Relaxed point defects in ZrSnO3 (R-3)

Each is one defect in a periodic cell, named by the atoms that it adds and removes. Nearby atoms may have rearranged, and its site needn't be the most stable one. Unless it was free, the lattice is the bulk crystal's, which may come from another functional.

Fe in place of one Sn atom (FeO36Sn11Zr12, charge +2, atomic moments summing to 4 μB), loosely relaxed in HSE06:
60
Lattice="-2.7123 -7.8297 6.7608 -8.1369 1.5659 6.7608 -8.1369 -1.5659 -6.7608" pbc="T T T"
O -9.906 -1.511 -4.425
Zr -8.143 -1.563 -3.283
O -11.829 -1.515 -2.289
O -9.008 -3.135 -2.225
O -6.332 -1.518 -2.244
Sn -10.89 -3.142 -1.183
Sn -5.354 -3.131 -1.188
Sn -10.881 -6.322 1.239
Sn -13.649 -1.553 1.221
Sn -2.651 -1.539 1.237
O -7.301 -6.28 2.249
O -4.481 -4.668 2.233
O -7.216 -3.18 2.193
O -9.993 -1.568 2.183
O -7.194 0.044 2.175
O -9.937 -7.888 2.337
O -12.72 -6.255 2.32
O -9.941 -4.7 2.269
O -15.341 -4.625 2.317
O -12.676 -3.162 2.258
O -1.777 -3.162 2.312
O -4.513 -1.558 2.267
O -15.451 -1.549 2.332
O -12.66 0.039 2.256
Fe -8.134 -1.56 2.603
Zr -8.13 -4.732 3.312
Zr -5.401 -3.16 3.275
Zr -10.891 -3.139 3.279
Zr -10.883 0.004 3.29
Zr -5.395 0.032 3.298
Zr -13.553 -7.822 3.416
Zr -8.155 -7.834 3.405
Zr -13.577 -4.691 3.423
Zr -2.705 -4.687 3.383
Zr -16.273 -3.119 3.437
O -8.955 -0.127 4.239
O -8.976 -3.005 4.271
O -6.481 -1.57 4.252
O -6.325 -7.893 4.438
O -3.551 -6.304 4.424
O -6.343 -4.657 4.403
O -11.668 -1.564 4.413
O -11.794 -7.857 4.527
O -14.439 -6.261 4.498
O -8.958 -6.234 4.474
O -17.214 -4.672 4.49
O -11.757 -4.606 4.458
O -14.485 -3.161 4.504
O -3.695 -3.196 4.451
Sn -16.313 -6.311 5.522
Sn -5.41 -6.254 5.492
Sn -10.84 -6.23 5.581
Sn -8.137 -1.555 5.624
Sn -13.589 -4.699 7.914
Sn -8.092 -4.637 7.95
O -12.655 -6.285 8.995
O -7.197 -6.28 9.023
O -9.979 -4.67 8.996
Zr -10.838 -6.228 10.009
O -9.091 -6.317 11.17
